Relaxed structures: Cmc21 Ca3Ti2O7(100) on Fm-3m CaO(100)

2 cells of Ca3Ti2O7(100) on 5 of CaO(100), with [01-1] along [01-3]; the film is strained by −0.8% and −1.4% in the plane and +1.1% along its normal. The learned potential PET-MAD placed the film on the substrate, for up to three pairs of terminations. DFT then relaxed up to 6 Å on each side of the interface, with the rest of the substrate held and the rest of the film rigid, and the same atoms of each slab alone.

The interface (64 Ca, 96 O and 16 Ti atoms), relaxed in r2SCAN+rVV10:
176
Lattice="3.3892 6.7783 0 -6.7783 3.3892 0 0 0 50.4" pbc="T T F"
Ca -1.694 1.692 6.921
Ca -5.083 5.081 6.921
Ca -1.694 5.081 6.921
Ca 1.696 5.081 6.921
Ca -1.694 8.47 6.921
O -3.39 3.386 6.952
O -0.001 3.386 6.952
O -3.39 6.775 6.952
O -0.001 6.775 6.952
O 3.389 6.775 6.952
O -1.695 1.694 9.297
Ca -6.778 3.388 9.287
Ca -3.389 3.388 9.287
Ca 0.001 3.388 9.287
O -5.085 5.084 9.297
O -1.695 5.084 9.297
O 1.694 5.084 9.297
Ca -3.389 6.777 9.287
Ca 0.001 6.777 9.287
O -1.695 8.473 9.297
O 0 0 11.679
Ca -1.695 1.695 11.679
O -3.389 3.389 11.679
O 0 3.389 11.679
Ca -5.084 5.084 11.679
Ca -1.695 5.084 11.679
Ca 1.695 5.084 11.679
O -3.389 6.778 11.679
O 0 6.778 11.679
Ca -1.695 8.473 11.679
Ca 0 0 14.075
O -1.695 1.695 14.075
Ca -3.389 3.389 14.075
Ca 0 3.389 14.075
O -5.084 5.084 14.075
O -1.695 5.084 14.075
O 1.695 5.084 14.075
Ca -3.389 6.778 14.075
Ca 0 6.778 14.075
O -1.695 8.473 14.075
O 0 0 16.472
Ca -1.695 1.695 16.472
O -3.389 3.389 16.472
O 0 3.389 16.472
Ca -5.084 5.084 16.472
Ca -1.695 5.084 16.472
Ca 1.695 5.084 16.472
O -3.389 6.778 16.472
O 0 6.778 16.472
Ca -1.695 8.473 16.472
Ca 0 0 18.868
O -1.695 1.695 18.868
Ca -3.389 3.389 18.868
Ca 0 3.389 18.868
O -5.084 5.084 18.868
O -1.695 5.084 18.868
O 1.695 5.084 18.868
Ca -3.389 6.778 18.868
Ca 0 6.778 18.868
O -1.695 8.473 18.868
Ca -1.688 5.119 21.213
O 0.009 6.833 21.247
O -3.393 10.15 21.246
Ca -1.671 1.69 21.254
O -3.369 3.364 21.279
O 0.029 3.385 21.262
Ca -5.084 5.032 21.262
Ca 1.68 5.114 21.255
O -3.444 6.776 21.264
Ca -1.716 8.467 21.289
O -1.659 5.161 23.433
Ca -3.187 3.424 23.63
Ca 0.018 3.473 23.556
Ca -3.52 6.671 23.608
O -1.554 1.78 23.669
O -5.021 4.895 23.658
O 1.567 5.148 23.663
Ca -0.07 6.892 23.657
O -1.839 8.357 23.709
Ca -3.393 10.1 23.681
O -2.259 4.112 26.01
O -4.571 6.627 26.027
O 0.128 7.636 26.01
O -3.496 9.83 25.986
Ca -4.6 4.271 26.142
Ca 1.235 5.461 26.138
Ca -2.353 7.699 26.139
Ca -1.261 1.934 26.169
O 0.109 4.167 27.632
O 0.507 1.538 27.674
O -4.898 2.462 27.671
Ti -1.818 4.572 27.754
O -1.347 6.456 27.788
Ti -5.102 6.447 27.91
Ti -0.06 7.907 27.964
Ti -3.325 9.809 28.039
O -2.287 2.697 28.215
O -3.632 5.168 28.185
O 1.551 6.883 28.173
O -3.923 8.004 28.186
O 1.344 3.023 29.841
Ca -4.059 3.584 29.838
Ca -2.569 6.876 29.832
Ca -0.785 2.046 29.855
O -6.407 3.264 29.861
O -1.461 4.717 29.865
Ca 0.781 5.354 29.856
O -0.426 7.905 29.862
O -2.261 2.793 31.518
O -3.55 5.194 31.519
O 1.533 6.889 31.519
O -3.956 7.876 31.518
Ti -1.729 4.652 31.796
Ti -5.122 6.357 31.799
Ti -0.038 8.051 31.799
Ti -3.424 9.736 31.796
O 0.55 1.389 32.024
O 0.131 4.084 32.02
O -1.145 6.473 32.024
O -1.564 9.168 32.02
Ca -0.97 2.251 33.545
Ca -4.282 3.991 33.547
Ca 0.801 5.686 33.547
Ca -2.664 7.334 33.545
O -1.982 4.454 33.724
O -4.777 6.357 33.726
O 0.307 8.052 33.726
O -3.677 9.537 33.724
O -0.539 2.121 35.789
O -4.524 3.607 35.792
O 0.56 5.302 35.792
O -2.234 7.205 35.789
Ca -1.741 4.838 35.969
Ca -5.208 6.488 35.971
Ca -0.124 8.182 35.971
Ca -3.436 9.922 35.969
O -2.413 3.237 37.494
O -3.688 5.627 37.493
O 1.396 7.322 37.493
O -4.107 8.321 37.494
Ti -0.886 2.119 37.717
Ti -4.272 3.803 37.719
Ti 0.812 5.498 37.719
Ti -2.581 7.203 37.717
O 0.279 3.641 37.998
O -6.093 4.348 37.998
O -1.009 6.043 37.998
O -1.415 8.725 37.998
O -1.232 2.069 39.648
O -3.945 3.985 39.649
Ca -1.663 4.474 39.638
O 1.138 5.68 39.649
Ca -5.054 6.159 39.638
O -2.927 7.152 39.648
Ca 0.03 7.853 39.638
Ca -3.358 9.558 39.638
O 0.322 3.614 41.331
O -6.114 4.295 41.329
O -1.03 5.99 41.329
O -1.373 8.697 41.331
Ti -0.889 2.127 41.611
Ti -4.267 3.821 41.608
Ti 0.816 5.516 41.608
Ti -2.584 7.211 41.611
O -2.392 3.276 41.821
O -3.739 5.649 41.818
O 1.344 7.343 41.818
O -4.086 8.36 41.821
Ca 1.506 3.119 43.288
Ca -1.692 4.883 43.292
Ca -0.188 8.203 43.288
Ca -3.387 9.967 43.292
O -0.533 2.084 43.487
O -4.515 3.582 43.487
O 0.569 5.277 43.487
O -2.228 7.168 43.487

The strained slab of Cmc21 Ca3Ti2O7(100) alone (24 Ca, 56 O and 16 Ti atoms), relaxed in r2SCAN+rVV10:
96
Lattice="3.3892 6.7783 0 -6.7783 3.3892 0 0 0 30.72" pbc="T T F"
O -1.98 4.434 6.624
O -4.776 6.324 6.624
O 0.309 8.02 6.625
O -3.674 9.515 6.624
Ca -1.037 2.28 6.821
Ca -4.238 4.038 6.821
Ca 0.846 5.733 6.821
Ca -2.733 7.361 6.821
O 0.477 1.423 8.299
O 0.149 4.139 8.298
O -1.217 6.507 8.298
O -1.545 9.223 8.298
Ti -1.726 4.675 8.507
Ti -5.127 6.367 8.507
Ti -0.043 8.062 8.506
Ti -3.42 9.758 8.506
O -2.224 2.768 8.784
O -3.58 5.141 8.786
O 1.504 6.836 8.786
O -3.919 7.852 8.785
Ca -0.821 1.914 10.476
O 1.308 2.912 10.463
Ca -4.201 3.621 10.478
O -1.408 4.83 10.462
Ca 0.883 5.316 10.478
Ca -2.515 7 10.476
O -0.386 7.996 10.463
O -3.103 9.913 10.462
O -2.265 2.793 12.121
O -3.554 5.195 12.121
O 1.53 6.889 12.121
O -3.96 7.877 12.121
Ti -1.733 4.652 12.399
Ti -5.126 6.357 12.402
Ti -0.042 8.051 12.402
Ti -3.427 9.736 12.399
O 0.546 1.39 12.627
O 0.127 4.084 12.623
O -1.148 6.474 12.627
O -1.567 9.168 12.623
Ca -0.973 2.251 14.148
Ca -2.668 7.335 14.148
Ca -4.286 3.992 14.15
Ca 0.798 5.686 14.15
O -1.986 4.454 14.326
O -4.78 6.358 14.329
O 0.304 8.052 14.329
O -3.68 9.538 14.326
O -0.542 2.121 16.392
O -4.527 3.608 16.395
O 0.557 5.302 16.395
O -2.237 7.205 16.392
Ca -1.745 4.838 16.571
Ca -5.211 6.488 16.573
Ca -0.127 8.183 16.573
Ca -3.439 9.922 16.571
O -2.416 3.237 18.097
O -3.691 5.628 18.096
O 1.393 7.322 18.096
O -4.111 8.321 18.097
Ti -0.89 2.119 18.32
Ti -4.275 3.804 18.322
Ti 0.808 5.498 18.322
Ti -2.585 7.203 18.32
O 0.276 3.642 18.601
O -6.096 4.349 18.601
O -1.012 6.043 18.601
O -1.419 8.726 18.601
Ca -1.667 4.474 20.24
Ca -5.057 6.159 20.241
Ca 0.027 7.854 20.241
Ca -3.361 9.558 20.24
O -1.236 2.069 20.251
O -3.949 3.986 20.252
O 1.135 5.68 20.252
O -2.93 7.153 20.251
O 0.318 3.614 21.934
O -6.118 4.296 21.932
O -1.034 5.99 21.932
O -1.376 8.698 21.934
Ti -0.893 2.128 22.214
Ti -4.271 3.822 22.21
Ti 0.813 5.516 22.21
Ti -2.588 7.212 22.214
O -2.395 3.276 22.423
O -3.743 5.649 22.421
O 1.341 7.344 22.421
O -4.09 8.36 22.423
Ca 1.503 3.12 23.891
Ca -1.696 4.884 23.895
Ca -0.192 8.203 23.891
Ca -3.391 9.967 23.895
O -0.537 2.084 24.09
O -4.519 3.582 24.09
O 0.565 5.277 24.09
O -2.232 7.168 24.09
